Relaxed structures: amorphous SiO2/HfO2 with an oxide layer of 75% Cs and 25% Rb

Each slab has the added oxide between SiO2 below and HfO2 above. Learned potentials melted, quenched and relaxed it. DFT then relaxed only its middle, for up to 12 steps.

A slab (Cs6Hf24O100Rb2Si24), relaxed in r2SCAN:
156
Lattice="10.5 0 0 0 10.5 0 0 0 30" pbc="T T F"
O 8.519 3.264 5.245
O 7.074 5.351 5.174
O 4.987 6.878 5.334
O 9.658 9.838 5.365
O 0.181 1.954 5.513
O 0.359 4.674 5.526
O 10.15 7.222 5.537
O 5.812 2.971 5.612
O 3.707 4.437 5.649
O 2.232 6.563 5.604
O 7.643 7.976 5.614
Si 7.146 3.866 5.842
Si 6.57 6.749 5.824
Si 9.993 3.36 5.936
Si 3.713 6.039 5.997
Si 9.18 8.419 6.041
Si 0.732 6.16 6.105
Si 0.029 0.477 6.165
O 3.584 1.677 6.257
Si 4.358 3.107 6.346
O 1.559 10.446 6.373
Si 2.772 0.63 7.215
O 6.54 6.491 7.413
O 9.819 3.483 7.548
O 7.267 3.893 7.467
O 9.779 0.637 7.609
O 3.912 6.239 7.601
O 0.684 6.24 7.735
O 9.44 8.628 7.66
O 6.381 9.804 7.748
O 3.672 9.899 7.817
O 4.418 3.445 7.916
O 2.139 1.494 8.444
Si 8.556 4.02 8.422
Si 5.299 6.483 8.425
Si 5.121 9.487 8.562
O 8.817 5.601 8.745
Si 9.726 9.904 8.686
Si 10.292 6.214 9.066
O 5.114 7.882 9.177
Si 4.512 3.938 9.427
O 5.533 5.22 9.465
O 0.628 10.149 9.583
Si 1.412 1.078 9.798
O 8.403 3.165 9.809
O 8.525 10.056 9.751
O 10.078 7.578 9.935
O 0.439 5.16 10.139
O 4.949 10.17 10.09
O 0.295 2.138 10.285
O 4.919 2.625 10.314
O 3.224 4.535 10.278
Si 9.39 2.546 10.941
O 2.585 1.235 10.95
Si 8.418 10.18 11.342
Si 3.981 1.937 11.456
Cs 7.09 6.604 11.5
Si 10.481 7.853 11.521
Si 5.301 9.907 11.614
O 8.779 1.246 11.74
Si 0.173 5.037 11.727
O 1.475 8.077 11.82
Si 3.127 4.686 11.897
O 6.925 9.838 11.89
O 9.692 3.751 12.023
O 9.411 9.056 12.014
O 4.757 0.801 12.329
O 9.952 6.404 12.259
O 4.64 8.566 12.266
O 1.606 4.802 12.447
O 3.651 3.215 12.468
O 4.022 5.907 12.523
Si 4.238 7.357 13.338
Cs 1.834 10.192 13.328
O 5.481 7.243 14.399
O 3.054 7.721 14.366
Rb 4.51 4.207 15.181
O 4.212 10.284 15.313
Cs 6.829 0.891 15.634
Hf 4.386 8.537 15.881
Cs 1.034 6.487 16.091
Rb 7.665 6.736 16.175
Cs 1.873 0.802 16.634
O 6.46 3.527 16.897
O 2.759 3.337 16.969
O 9.589 8.481 17.106
O 6.02 8.73 17.091
O 2.97 8.359 17.298
Cs 9.556 3.36 17.514
O 7.776 5.384 18.637
Hf 6.232 4.035 18.699
O 4.415 5.254 18.68
O 7.974 10.476 18.735
Hf 2.889 3.762 18.783
O 1.189 4.879 18.755
O 4.372 10.438 18.802
Hf 9.505 8.951 18.9
Hf 6.217 9.303 18.967
O 0.983 9.812 19.023
Hf 2.912 8.926 19.18
O 4.702 2.827 19.517
O 7.329 2.732 19.725
O 7.638 8.058 19.669
O 2.351 1.991 19.756
O 10.017 7.211 19.803
O 4.809 8.049 19.777
O 9.942 1.956 19.892
O 2.427 7.293 20.174
Hf 8.138 6.209 20.346
Hf 4.305 1.136 20.399
Hf 8.141 1.154 20.402
Hf 0.913 5.893 20.389
Hf 4.326 6.226 20.434
Hf 0.881 0.788 20.457
O 6.164 0.102 20.784
O 6.194 5.359 20.835
O 2.773 4.879 20.931
O 2.779 10.224 20.943
O 9.668 4.966 20.975
O 9.658 10.133 20.956
O 0.949 0.972 22.564
O 4.454 0.968 22.564
O 7.951 0.971 22.567
O 0.948 6.222 22.566
O 4.453 6.219 22.561
O 7.954 6.22 22.561
O 0.952 3.693 22.761
O 4.452 3.691 22.754
O 7.953 3.691 22.763
O 0.951 8.944 22.763
O 4.453 8.94 22.757
O 7.951 8.943 22.758
Hf 2.702 4.807 23.045
Hf 6.203 4.806 23.044
Hf 9.702 4.808 23.049
Hf 2.703 10.056 23.046
Hf 6.202 10.058 23.048
Hf 9.7 10.058 23.05
Hf 0.952 2.22 24.15
Hf 4.452 2.221 24.147
Hf 4.452 7.469 24.147
Hf 7.951 7.469 24.147
Hf 7.951 2.22 24.154
Hf 0.951 7.471 24.151
O 2.701 0.924 24.519
O 6.202 0.925 24.523
O 9.701 0.926 24.525
O 2.704 6.173 24.52
O 6.203 6.175 24.517
O 9.7 6.175 24.524
O 2.703 3.366 24.572
O 6.198 3.368 24.574
O 9.702 3.368 24.577
O 2.703 8.615 24.574
O 6.201 8.617 24.574
O 9.699 8.618 24.575

A slab (Cs6Hf24O100Rb2Si24), relaxed in r2SCAN:
156
Lattice="10.5 0 0 0 10.5 0 0 0 30" pbc="T T F"
O 1.726 0.815 5.142
O 8.563 4.352 5.195
O 4.494 1.259 5.34
O 8.873 7.211 5.275
O 9.904 9.843 5.263
O 7.326 1.817 5.466
O 9.898 2.016 5.5
O 2.766 3.223 5.523
O 5.592 3.574 5.747
Si 0.227 0.651 5.804
Si 2.967 1.622 5.834
O 6.58 5.995 5.804
Si 8.563 2.838 5.881
Si 8.208 5.837 5.851
Si 5.797 2.002 6.008
O 1.761 5.754 6.027
Si 9.53 8.482 6.09
Si 2.728 4.519 6.476
Si 5.654 4.928 6.612
O 0.451 7.987 6.644
O 4.114 5.325 6.738
Si 1.43 6.865 7.179
O 8.553 8.902 7.304
O 0.432 0.506 7.419
O 2.876 1.287 7.428
O 8.64 5.703 7.422
O 8.455 3.114 7.495
O 5.712 1.647 7.579
O 2.737 7.598 7.809
O 2.188 3.916 7.892
O 6.353 4.644 8.059
Si 7.969 4.474 8.269
Si 1.719 0.686 8.403
O 0.811 6.047 8.431
O 6.681 10.021 8.722
Si 8.082 9.222 8.801
O 1.583 9.614 8.87
Si 6.384 1.134 9.004
Si 1.031 4.508 9.034
Si 2.691 8.492 9.18
O 10.329 3.346 9.432
O 9.319 10.053 9.504
O 7.655 2.008 9.649
O 3.949 9.48 9.572
O 8.063 7.858 9.72
O 2.401 1.309 9.768
O 8.161 4.833 9.783
O 5.131 1.231 10.062
Rb 4.271 4.003 10.168
Si 3.718 0.434 10.322
O 2.494 7.469 10.39
Si 9.087 2.618 10.457
O 1.66 4.924 10.455
O 10.496 7.021 10.874
Si 9.875 10.214 11.046
Si 8.983 7.541 11.076
O 9.622 1.309 11.241
Si 1.504 6.425 11.24
Si 7.698 4.885 11.391
O 0.898 10.003 11.529
O 8.679 3.581 11.716
O 6.2 4.707 11.758
O 9.022 9.025 11.822
O 3.417 0.24 11.877
O 8.225 6.368 11.899
Cs 4.849 7.811 12.412
O 2.014 6.242 12.688
Si 1.984 10.441 12.707
O 1.484 1.286 13.418
O 2.32 9.243 13.692
Cs 4.496 4.613 14.235
Cs 8.234 1.748 14.904
Si 1.561 1.802 15.025
O 3.121 2.264 15.242
O 4.267 7.635 15.185
O 0.486 2.908 15.31
Cs 1.155 6.1 15.49
Hf 3.223 9.16 15.543
O 4.602 0.073 15.607
O 1.442 0.369 15.863
O 5.636 2.575 15.911
Si 4.387 1.634 16.154
Cs 6.657 8.474 16.662
O 10.008 8.528 16.869
O 2.515 8.668 17.341
Hf 0.503 10.123 17.503
O 9.53 0.952 17.613
O 3.826 1.476 17.67
Rb 9.774 3.791 17.708
Cs 4.974 5.049 18.38
O 0.452 6.261 18.55
Hf 9.574 7.575 18.616
O 7.995 6.406 18.881
O 7.183 9.824 19.052
O 1.796 10.238 19.146
O 7.526 2.51 19.2
O 1.522 2.612 19.23
Hf 8.476 0.784 19.334
Hf 3.197 8.434 19.316
O 9.918 9.497 19.337
O 5.119 8.027 19.36
Hf 3.17 1.432 19.54
O 2.824 6.514 19.507
O 4.565 2.7 20.183
O 4.194 10.22 20.227
Hf 1.16 6.148 20.547
O 9.908 4.622 20.602
Hf 6.034 9.365 20.591
O 9.886 7.303 20.675
O 9.879 1.178 20.767
Hf 6.367 2.676 20.827
Hf 8.255 6.104 20.839
Hf 0.539 2.966 20.891
Hf 0.679 9.99 20.887
O 1.877 8.237 21.102
O 7.058 0.814 21.238
O 1.928 1.051 21.348
O 1.923 4.425 21.348
O 7.17 4.458 21.31
O 7.257 7.857 21.329
O 0.697 2.701 22.96
O 5.946 2.701 22.966
O 0.695 6.202 22.962
O 5.944 6.203 22.967
O 0.694 9.7 22.961
O 5.943 9.702 22.967
O 3.225 2.702 23.16
O 8.474 2.703 23.164
O 3.223 6.201 23.16
O 8.472 6.205 23.164
O 3.222 9.702 23.161
O 8.471 9.703 23.164
Hf 2.111 0.952 23.444
Hf 2.112 4.45 23.445
Hf 2.11 7.951 23.445
Hf 7.36 0.953 23.452
Hf 7.362 4.453 23.45
Hf 7.358 7.953 23.454
Hf 9.949 2.702 24.548
Hf 9.948 6.202 24.548
Hf 9.947 9.701 24.548
Hf 4.697 2.7 24.55
Hf 4.695 6.2 24.551
Hf 4.694 9.701 24.551
O 0.742 0.953 24.916
O 5.991 0.951 24.924
O 0.743 4.45 24.916
O 5.992 4.451 24.921
O 0.743 7.952 24.919
O 5.99 7.952 24.926
O 3.55 0.952 24.974
O 8.802 0.953 24.977
O 3.551 4.452 24.975
O 8.803 4.454 24.976
O 3.55 7.952 24.973
O 8.803 7.954 24.977

A slab (Cs6Hf24O100Rb2Si24), relaxed in r2SCAN:
156
Lattice="10.5 0 0 0 10.5 0 0 0 30" pbc="T T F"
O 9.453 1.031 5.141
O 0.976 9.902 5.133
O 2.692 1.472 5.153
O 9.105 8.671 5.34
O 3.424 9.337 5.326
O 3.265 4.152 5.376
O 4.354 6.725 5.399
O 8.498 3.562 5.522
Si 9.963 10.041 5.652
Si 2.359 10.477 5.748
O 0.69 3.065 5.771
O 5.934 4.643 5.811
Si 9.647 2.476 5.936
Si 2.338 2.895 5.903
O 8.193 6.123 5.866
Si 4.397 5.188 6.014
Si 4.208 8.184 6.146
Si 7.524 4.675 6.251
O 5.645 8.907 6.424
Si 8.807 7.499 6.473
O 10.143 7.243 7.336
O 9.979 10.101 7.274
O 2.252 0.192 7.38
O 9.347 2.107 7.499
O 2.799 2.696 7.46
O 3.351 7.867 7.499
O 7.481 0.161 7.626
O 3.961 5.355 7.582
O 7.769 8.031 7.58
Si 6.704 9.219 7.609
O 7.533 4.379 7.837
Si 9.003 0.622 8.056
Si 2.952 1.328 8.325
Si 3.072 6.487 8.334
O 1.5 6.109 8.468
O 4.458 0.77 8.588
Si 0.183 7.003 8.822
O 5.931 9.12 9.023
Si 7.67 3.7 9.28
O 9.442 0.507 9.59
O 7.223 2.136 9.594
O 9.228 3.73 9.726
O 0.643 8.322 9.678
Si 4.925 10.183 9.688
O 2.338 1.67 9.777
O 9.501 6.37 9.755
O 3.554 6.757 9.871
O 6.561 4.53 10.116
O 3.675 9.39 10.304
O 4.031 3.62 10.553
O 1.335 3.9 10.735
O 5.656 0.414 10.925
Si 2.617 2.819 10.961
Si 10.253 3.701 10.985
Si 3.598 7.92 10.994
Si 6.82 1.513 11.063
Si 9.613 0.73 11.17
Si 5.454 4.036 11.201
Si 0.644 8.54 11.294
Si 9.092 6.377 11.353
O 10.146 2.195 11.629
O 7.541 6.693 11.657
O 0.121 10.05 11.691
O 8.079 0.743 11.761
O 2.155 8.119 11.82
O 6.19 2.731 11.94
O 9.633 4.914 11.929
O 4.914 7.722 11.916
O 10.078 7.523 11.998
O 5.366 5.226 12.267
O 2.724 2.216 12.397
Si 6.1 6.693 12.557
Rb 3.956 0 13.481
O 6.36 6.929 14.069
Cs 0.969 2.243 14.646
Cs 0.883 6.116 14.673
Cs 5.521 4.043 15.02
O 2.653 0.376 15.848
O 3.129 5.188 15.991
Cs 7.458 6.918 16.845
Cs 3.311 8.052 16.763
O 2.094 2.859 17.155
O 10.28 6.596 17.162
Hf 3.219 1.208 17.475
O 4.691 2.821 17.727
Hf 3.23 4.425 17.725
O 4.753 10.347 17.844
Cs 10.231 9.773 18.089
O 4.624 5.94 18.277
Rb 10.392 2.818 18.688
O 1.994 0.833 19.044
Hf 0.155 6.405 19.019
O 1.731 4.981 19.088
O 1.604 7.869 19.221
O 6.843 1.156 19.369
O 6.681 8.221 19.411
O 6.456 4.566 19.612
Hf 5.499 9.963 19.596
Hf 5.486 2.76 19.67
O 9.314 5.044 19.734
O 9.362 7.671 19.835
Hf 5.367 6.568 19.949
O 3.708 3.502 20.115
O 4.247 8.457 20.141
O 4.41 0.994 20.474
O 9.094 10.081 20.813
Hf 2.483 1.139 20.938
O 9.023 2.742 20.968
Hf 7.962 4.467 20.991
Hf 2.378 4.663 21.027
Hf 2.466 7.982 20.952
Hf 8.028 8.351 21.009
Hf 7.96 1.129 21.11
O 3.793 6.17 21.1
O 1.484 2.838 21.488
O 6.499 2.823 21.526
O 1.232 6.353 21.501
O 6.916 6.415 21.453
O 1.728 9.852 21.481
O 6.579 9.899 21.516
O 2.598 1.113 23.165
O 7.848 1.113 23.166
O 2.597 4.607 23.163
O 7.847 4.609 23.167
O 2.596 8.112 23.16
O 7.845 8.11 23.165
O 0.07 1.116 23.361
O 5.319 1.108 23.354
O 0.068 4.611 23.358
O 5.319 4.605 23.359
O 0.068 8.112 23.36
O 5.318 8.107 23.357
Hf 1.187 2.863 23.649
Hf 6.437 2.857 23.647
Hf 1.182 6.361 23.644
Hf 6.433 6.357 23.648
Hf 1.184 9.863 23.646
Hf 6.435 9.858 23.647
Hf 3.852 1.107 24.748
Hf 3.849 4.605 24.748
Hf 3.846 8.106 24.745
Hf 9.1 1.112 24.752
Hf 9.1 4.609 24.751
Hf 9.097 8.11 24.75
O 2.556 2.861 25.124
O 7.806 2.861 25.124
O 2.552 6.362 25.116
O 7.802 6.364 25.123
O 2.554 9.858 25.119
O 7.803 9.861 25.122
O 4.998 2.854 25.173
O 10.248 2.863 25.177
O 4.993 6.355 25.172
O 10.244 6.359 25.173
O 4.996 9.857 25.169
O 10.245 9.862 25.172

A slab (Cs6Hf24O100Rb2Si24), relaxed in r2SCAN:
156
Lattice="10.5 0 0 0 10.5 0 0 0 30" pbc="T T F"
O 9.097 1.572 5.14
O 8.231 4.339 5.229
O 7.171 6.848 5.23
O 8.261 9.441 5.286
O 0.413 10.182 5.529
Si 9.341 0.075 5.791
Si 8.939 3.014 5.932
O 5.529 4.785 5.901
Si 7.1 5.345 5.911
Si 7.196 8.347 5.918
O 5.653 8.899 5.936
O 3.192 10.084 5.881
O 5.599 0.946 6.115
O 10.487 3.394 6.443
O 2.897 3.779 6.354
Si 4.717 10.113 6.501
Si 1.708 10.411 6.513
O 1.726 1.472 6.952
O 7.702 2.66 6.956
Si 1.526 3.075 7.017
Si 4.393 4.19 6.959
Si 6.295 1.896 7.253
O 9.164 0.213 7.409
O 7.702 8.119 7.448
O 7.541 5.536 7.47
O 5.116 2.912 7.655
O 1.435 9.415 7.77
O 4.487 10.1 8.11
O 4.138 5.215 8.192
O 6.744 0.899 8.444
Si 7.386 6.855 8.414
O 1.603 3.578 8.55
Si 8.28 0.438 8.729
O 3.545 7.72 8.777
O 5.848 6.997 8.913
Si 4.396 6.423 9.143
Si 4.11 9.145 9.351
Si 1.179 9.548 9.458
O 8.927 1.641 9.603
O 9.698 4.119 9.569
O 8.437 6.809 9.607
O 10.456 8.482 9.719
O 8 9.648 9.664
Si 0.775 4.08 9.834
O 2.732 9.636 10.01
O 7.065 3.603 10.157
O 1.482 5.505 10.176
Si 8.539 3.119 10.252
O 5.369 9.128 10.386
O 0.688 0.18 10.568
Si 9.146 7.894 10.578
O 4.072 5.978 10.673
Cs 4.518 2.118 10.897
Si 6.89 9.587 10.957
O 1.062 3.107 11.118
Si 2.565 5.971 11.28
O 7.845 8.362 11.57
O 9.941 7.079 11.757
O 2.125 7.444 11.788
O 6.698 0.265 11.948
O 9.049 3.144 11.873
Si 1.15 0.153 12.179
Cs 6.765 5.514 12.296
Si 0.054 2.847 12.375
O 2.555 4.979 12.543
O 2.606 0.459 12.641
Si 0.714 7.613 12.603
O 0.133 1.303 12.864
O 0.549 9.206 12.857
O 0.498 3.815 13.647
Rb 4.481 9.215 13.718
Si 1.563 5.066 13.839
O 0.758 6.503 13.809
O 4.905 6.075 14.425
Cs 8.423 10.24 14.383
O 2.486 4.939 15.142
O 2.863 7.527 15.408
Rb 1.371 1.436 15.537
Si 3.72 6.115 15.473
Cs 7.475 6.891 16.046
O 6.173 9.465 16.011
Cs 7.452 2.953 16.394
O 0.558 9.633 16.695
O 3.508 10.294 16.71
Hf 2.324 8.712 16.885
O 4.178 5.819 16.99
Cs 4.021 2.931 17.184
Hf 5.287 9.762 17.643
O 9.413 1.416 17.68
O 6.101 0.994 18.261
O 3.83 8.226 18.28
O 9.048 4.706 18.386
O 6.263 4.907 18.399
O 1.061 4.614 18.514
O 1.308 7.817 18.465
O 6.381 8.059 18.452
O 9.227 8.169 18.511
Hf 10.219 10.15 18.514
O 1.187 1.298 18.553
Hf 10.178 2.942 18.829
Hf 5.041 6.496 18.764
Hf 10.159 6.394 18.987
O 8.565 10.228 19.752
O 8.537 2.751 19.933
O 3.301 2.936 19.851
Hf 7.071 1.187 20.027
Hf 7.424 4.615 19.995
O 3.405 6.274 19.966
Hf 7.638 8.324 20.022
O 3.402 10.038 19.988
Hf 2.352 1.184 20.144
Hf 2.244 4.594 20.128
Hf 2.446 8.253 20.067
O 8.616 6.419 20.264
O 0.852 9.827 20.352
O 6.097 6.407 20.533
O 0.784 2.943 20.564
O 6.14 2.963 20.56
O 0.873 6.377 20.572
O 6.209 9.858 20.561
O 2.013 1.157 22.169
O 7.265 1.165 22.176
O 2.016 4.661 22.17
O 7.266 4.655 22.176
O 2.015 8.159 22.174
O 7.265 8.159 22.175
O 4.737 1.16 22.365
O 9.986 1.159 22.364
O 4.738 4.658 22.368
O 9.988 4.66 22.367
O 4.739 8.158 22.369
O 9.986 8.16 22.368
Hf 0.602 2.91 22.651
Hf 5.855 2.909 22.661
Hf 0.603 6.41 22.657
Hf 5.852 6.408 22.658
Hf 0.603 9.909 22.655
Hf 5.852 9.911 22.656
Hf 3.266 1.158 23.754
Hf 8.518 1.159 23.759
Hf 3.266 4.657 23.757
Hf 8.518 4.658 23.76
Hf 3.267 8.158 23.758
Hf 8.517 8.159 23.759
O 1.972 2.91 24.124
O 7.223 2.912 24.139
O 1.972 6.41 24.131
O 7.223 6.41 24.131
O 1.972 9.913 24.129
O 7.222 9.913 24.129
O 4.413 2.907 24.183
O 9.666 2.908 24.18
O 4.413 6.407 24.183
O 9.664 6.409 24.182
O 4.413 9.909 24.18
O 9.664 9.909 24.183

A slab (Cs6Hf24O100Rb2Si24), relaxed in r2SCAN:
156
Lattice="10.5 0 0 0 10.5 0 0 0 31" pbc="T T F"
O 8.393 4.509 5.507
O 8.244 7.063 5.497
O 7.973 9.884 5.582
O 0.347 5.81 5.718
O 7.394 2.097 5.849
O 5.726 4.216 5.982
O 3.001 4.612 6.011
Si 9.213 5.822 6.033
O 9.852 1.128 6.185
Si 7.237 3.66 6.286
Si 8.273 8.459 6.338
Si 8.248 0.815 6.358
O 0.649 3.451 6.429
Si 1.443 4.853 6.521
O 4.195 2.248 6.618
Si 4.308 3.884 6.705
O 9.821 8.393 6.775
Si 0.405 1.994 7.065
O 1.873 1.411 7.316
O 1.326 9.439 7.585
Si 3.43 1.327 7.706
O 9.158 5.789 7.66
O 7.431 8.527 7.754
O 3.8 10.243 7.81
O 7.784 0.582 7.911
O 7.485 3.846 7.898
O 1.698 5.361 8.052
Si 0.031 8.687 8.178
O 4.382 4.26 8.309
O 3.086 7.684 8.372
Si 2.68 9.255 8.433
O 10.147 2.132 8.461
Si 8.338 4.94 8.756
Si 7.905 9.722 8.792
Si 1.965 6.646 8.991
O 0.535 7.417 9.048
O 9.495 9.501 9.122
O 3.798 1.893 9.178
Si 4.342 3.361 9.674
O 7.456 5.938 9.668
O 9.247 4.17 9.819
Si 9.86 2.679 9.928
O 2.421 9.518 9.999
O 6.989 9.622 10.101
O 5.813 3.059 10.389
O 2.311 6.295 10.517
O 8.85 1.583 10.578
O 3.493 4.153 10.759
O 5.066 6.07 10.781
O 0.543 3.005 10.986
Si 6.63 6.098 11.05
O 1.196 0.615 11.475
Si 3.551 5.787 11.494
Si 1.813 9.61 11.519
Rb 10.177 6.291 11.622
Si 6.989 9.132 11.644
O 7.268 7.489 11.72
Si 6.189 3.287 11.947
O 0.785 8.555 12.019
Si 8.547 1.244 12.132
O 6.905 4.795 12.059
Si 0.874 1.969 12.198
O 3.775 7.269 12.408
O 5.585 9.339 12.362
O 8.075 10.182 12.36
O 7.286 2.212 12.539
O 3.069 9.802 12.553
O 4.897 3.086 12.917
O 9.894 1.698 12.979
O 3.108 5.026 12.957
Si 4.173 8.711 13.016
O 2.04 2.566 13.139
Si 3.382 3.512 13.536
O 4.344 8.731 14.596
Cs 5.554 5.966 14.655
Cs 6.002 0.665 14.913
Cs 1.348 7.918 14.856
O 3.509 3.42 15.108
Cs 0.409 4.416 15.819
Cs 2.151 0.959 16.348
O 8.966 7.419 16.68
O 8.364 0.428 17.075
O 1.884 6.355 17.175
O 6.088 6.048 17.309
O 8.161 4.067 17.498
Cs 4.651 8.418 17.537
Hf 9.077 9.119 17.79
Rb 4.529 3.887 17.9
Hf 7.84 6.157 17.887
O 10.484 2.222 17.982
Hf 8.525 2.211 18.074
O 0.49 9.894 18.065
O 7.43 8.19 18.577
Hf 1.539 6.434 19.003
O 10.344 7.676 19.207
O 2.538 1.681 19.346
O 0.465 4.619 19.362
O 7.405 1.521 19.567
O 3.197 5.445 19.647
O 2.487 8.237 19.644
Hf 0.747 2.555 19.779
Hf 0.738 9.374 19.918
O 8.968 9.703 19.92
O 8.147 6.074 19.984
O 9.307 2.98 20.49
O 4.689 10.377 20.542
Hf 7.604 8.185 20.608
O 0.132 0.736 20.834
O 5.709 7.665 20.768
Hf 9.661 5.102 20.864
Hf 8.487 0.915 21.036
Hf 3.565 1.368 21.008
O 4.479 3.179 20.98
Hf 3.929 8.55 21.116
Hf 3.294 4.764 21.421
O 0.652 6.27 21.415
O 1.84 3.179 21.534
O 2.267 10.123 21.474
O 7.314 9.939 21.877
O 3.127 6.912 22.056
O 8.192 7.386 22.42
O 10.474 8.666 22.542
O 9.904 4.407 22.798
O 4.829 4.952 22.929
O 7.459 1.571 23.038
O 7.357 5.018 23.048
Hf 0.754 10.482 23.003
O 4.846 1.573 23.089
O 10.166 1.675 23.067
O 4.896 8.422 23.053
O 2.074 5.045 23.272
Hf 1.405 7.041 23.255
Hf 6.336 3.299 23.424
Hf 1.004 3.243 23.532
Hf 6.442 6.832 23.455
O 2.146 1.386 23.596
Hf 6.243 0.012 23.767
O 2.168 8.99 23.802
Hf 9.017 8.254 24.126
O 7.042 8.781 24.256
Hf 8.928 4.946 24.45
O 10.321 6.678 24.462
Hf 8.796 1.632 24.603
Hf 3.622 5.048 24.574
O 9.756 10.153 24.565
Hf 3.722 1.769 24.735
Hf 3.862 8.395 24.711
O 7.69 3.385 24.933
O 4.969 3.369 24.965
O 7.891 6.62 24.952
O 5.047 6.66 24.974
O 2.593 6.804 25.016
O 10.165 3.302 25.084
O 2.491 3.378 25.137
O 4.423 10.35 25.16
O 7.18 0.689 25.342

A slab (Cs6Hf24O100Rb2Si24), relaxed in r2SCAN:
156
Lattice="10.5 0 0 0 10.5 0 0 0 30" pbc="T T F"
O 4.413 2.258 5.089
O 3.94 5.146 5.139
O 2.058 3.404 5.278
O 4.41 7.723 5.394
O 1.858 6.798 5.549
O 5.436 10.142 5.481
O 2.868 0.084 5.55
Si 3.628 3.621 5.623
O 9.622 7.086 5.597
Si 4.308 0.776 5.838
O 0.536 1.276 5.787
O 7.02 7.79 5.755
Si 3.434 6.524 5.875
Si 5.616 8.594 6.044
O 0.703 9.109 5.968
O 10.113 3.799 6.119
Si 0.883 2.815 6.207
O 7.891 5.193 6.228
Si 0.564 7.515 6.225
Si 8.194 6.815 6.349
Si 1.424 10.497 6.286
O 8.135 2.381 6.94
Si 8.693 3.921 6.892
O 3.928 3.719 7.212
O 4.317 1.161 7.43
O 3.536 6.479 7.485
O 1.507 2.741 7.723
O 5.439 8.671 7.661
O 0.491 7.145 7.822
O 1.609 0.13 7.908
O 8.406 7.182 7.929
O 6.822 0.281 7.958
Si 7.302 1.797 8.224
Si 4.563 2.6 8.167
O 6.127 2.892 8.264
O 8.848 4.271 8.453
Si 1.221 1.483 8.711
Si 6.03 9.64 8.812
Si 9.74 7.282 8.868
Si 3.951 6.244 9.025
O 10.178 1.647 9.059
O 5.494 5.997 9.527
O 4.732 10.292 9.615
O 4.152 2.379 9.706
O 3.202 4.967 9.682
O 9.807 8.686 9.746
O 7.763 1.694 9.77
O 0.812 4.392 9.754
Si 9.727 4.528 9.79
O 3.419 7.582 9.817
O 6.921 8.892 9.884
O 9.54 6.132 10.039
O 2.096 1.103 10.051
Si 3.727 0.918 10.252
Si 9.242 1.819 10.351
Si 2.036 4.736 10.803
O 9.319 3.365 10.915
Si 5.774 5.746 11.165
O 9.571 0.585 11.32
Si 9.796 9.389 11.27
Si 3.161 7.274 11.392
Si 6.958 8.469 11.439
O 1.858 6.292 11.487
O 6.918 6.876 11.591
O 3.947 0.655 11.844
O 6.127 4.357 11.774
O 4.427 6.39 11.923
O 2.144 3.705 11.974
O 8.381 8.942 12.013
O 0.471 9.025 12.213
O 3.196 8.637 12.251
O 5.806 9.25 12.271
Si 4.303 9.752 12.634
Cs 9.931 6.486 13.113
Cs 6.925 1.957 13.172
Cs 1.315 1.158 13.301
Cs 4.07 4.278 13.955
O 4.234 10.14 14.168
O 4.665 2.05 15.838
Hf 4.069 0.126 16.089
O 7.717 2.351 16.063
Cs 6.33 7.553 16.61
O 3.848 8.67 16.689
O 2.229 0.207 16.872
Hf 6.184 2.271 17.154
O 5.748 0.064 17.294
Cs 9.414 0.108 17.42
O 5.962 4.208 17.711
Rb 9.102 4.407 17.659
Rb 2.691 4.809 17.846
Hf 2.451 9.076 18.039
O 1.255 7.536 18.061
O 7.219 1.494 18.926
O 4.373 1.721 18.976
O 7.563 6.306 19.047
O 4.472 6.473 19.042
Hf 5.597 0.096 19.385
Hf 5.974 5.244 19.416
O 0.556 5.409 19.406
O 0.648 2.335 19.536
O 3.882 9.346 19.492
O 9.296 8.484 19.645
O 1.139 9.596 19.651
Hf 0.536 7.39 19.999
O 6.298 8.866 20.19
O 8.99 3.735 20.422
Hf 0.736 0.718 20.615
O 5.91 3.617 20.604
O 2.626 3.933 20.645
Hf 7.877 7.567 20.595
Hf 4.31 7.694 20.618
Hf 7.681 2.352 20.712
Hf 4.04 2.59 20.731
Hf 0.535 3.994 20.687
O 2.409 7.091 20.969
O 9.301 1.032 21.192
O 2.571 1.144 21.243
O 5.853 1.086 21.183
O 5.934 6.459 21.204
O 9.525 6.472 21.244
O 0.687 2.478 22.815
O 4.188 2.476 22.812
O 7.689 2.476 22.812
O 0.687 7.729 22.822
O 4.187 7.727 22.817
O 7.692 7.726 22.82
O 0.69 5.203 23.014
O 4.188 5.202 23.013
O 7.691 5.201 23.012
O 7.694 10.449 23.012
O 0.69 10.451 23.012
O 4.19 10.45 23.009
Hf 2.44 1.066 23.297
Hf 5.942 1.064 23.297
Hf 9.441 1.066 23.299
Hf 2.439 6.317 23.305
Hf 5.941 6.315 23.303
Hf 9.44 6.317 23.306
Hf 0.689 3.729 24.401
Hf 4.189 3.727 24.398
Hf 7.69 3.727 24.398
Hf 0.69 8.982 24.405
Hf 4.19 8.98 24.401
Hf 7.692 8.979 24.403
O 2.442 2.435 24.768
O 5.94 2.435 24.766
O 9.437 2.433 24.771
O 2.438 4.875 24.828
O 5.94 4.875 24.826
O 9.44 4.874 24.828
O 2.445 7.686 24.777
O 5.937 7.687 24.772
O 9.438 7.684 24.78
O 2.439 10.128 24.825
O 5.942 10.127 24.824
O 9.442 10.126 24.828
